Relaxed crystal structures

LiZn2BO4 (I-42m), relaxed in r2SCAN:
{"group": "I-42m", "cell": {"a": 4.411, "c": 7.816}, "sites": [["Li", "2a", 0, 0, 0], ["Zn", "4d", 0, 0.5, 0.25], ["B", "2b", 0, 0, 0.5], ["O", "8i", 0.1992, 0.1992, 0.3944]]}

LiZn2BO4 (I-4), relaxed in r2SCAN:
{"group": "I-4", "cell": {"a": 4.22, "c": 8.336}, "sites": [["Zn", "2a", 0, 0, 0], ["B", "2b", 0, 0, 0.5], ["Li", "2c", 0, 0.5, 0.25], ["Zn", "2d", 0, 0.5, 0.75], ["O", "8g", 0.1985, 0.2056, 0.394]]}

Li4Zn27TeO32 (P-4), relaxed in r2SCAN:
{"group": "P-4", "cell": {"a": 9.131, "c": 9.075}, "sites": [["Te", "1a", 0, 0, 0], ["Zn", "1b", 0, 0, 0.5], ["Zn", "1c", 0.5, 0.5, 0], ["Zn", "1d", 0.5, 0.5, 0.5], ["Zn", "2g", 0, 0.5, -0.0077], ["Zn", "2g", 0, 0.5, 0.5086], ["Zn", "4h", 0.2614, 0.265, 0.9861], ["Li", "4h", 0.2617, 0.9915, 0.2638], ["Zn", "4h", 0.9851, 0.2618, 0.2674], ["Zn", "4h", 0.2483, 0.2466, 0.5001], ["Zn", "4h", 0.253, 0.4984, 0.2529], ["Zn", "4h", 0.5002, 0.2427, 0.2543], ["O", "4h", 0.1138, 0.1217, 0.115], ["O", "4h", 0.3769, 0.3737, 0.1263], ["O", "4h", 0.6267, 0.1236, 0.126], ["O", "4h", 0.1247, 0.6228, 0.1243], ["O", "4h", 0.373, 0.1258, 0.3763], ["O", "4h", 0.1253, 0.3764, 0.3746], ["O", "4h", 0.8741, 0.1224, 0.3736], ["O", "4h", 0.3753, 0.6257, 0.3748]]}

Li10Zn21Ga6TeO38 (P3), relaxed in r2SCAN:
{"group": "P3", "cell": {"a": 13.944, "c": 5.144}, "sites": [["Te", "1a", 0, 0, -0.0015], ["Li", "1b", "1/3", "2/3", 0.5011], ["Li", "3d", 0.1643, 0.8957, -0.0011], ["Li", "3d", 0.8448, 0.1137, 0.0006], ["Li", "3d", 0.131, 0.1481, 0.4853], ["Ga", "3d", 0.9674, 0.2424, 0.5047], ["Ga", "3d", 0.598, 0.8216, 0.502], ["Zn", "3d", 0.3153, 0.7869, -0.003], ["Zn", "3d", 0.6362, 0.5848, -0.0063], ["Zn", "3d", 0.7927, 0.4776, -0.0054], ["Zn", "3d", 0.5841, 0.9496, -0.0075], ["Zn", "3d", 0.4886, 0.5613, 0.5021], ["Zn", "3d", 0.6503, 0.4568, 0.4991], ["Zn", "3d", 0.9099, 0.6221, 0.5005], ["O", "1a", 0, 0, 0.355], ["O", "1b", "1/3", "2/3", 0.8756], ["O", "3d", 0.1135, 0.1312, 0.8805], ["O", "3d", 0.1629, 0.894, 0.3849], ["O", "3d", 0.8539, 0.1131, 0.3755], ["O", "3d", 0.3092, 0.7892, 0.3825], ["O", "3d", 0.6366, 0.5874, 0.3852], ["O", "3d", 0.7927, 0.4753, 0.3801], ["O", "3d", 0.5818, 0.9406, 0.3843], ["O", "3d", 0.4899, 0.5597, 0.8845], ["O", "3d", 0.6488, 0.457, 0.8816], ["O", "3d", 0.9684, 0.2458, 0.8606], ["O", "3d", 0.5973, 0.8242, 0.8613], ["O", "3d", 0.913, 0.6185, 0.8779]]}
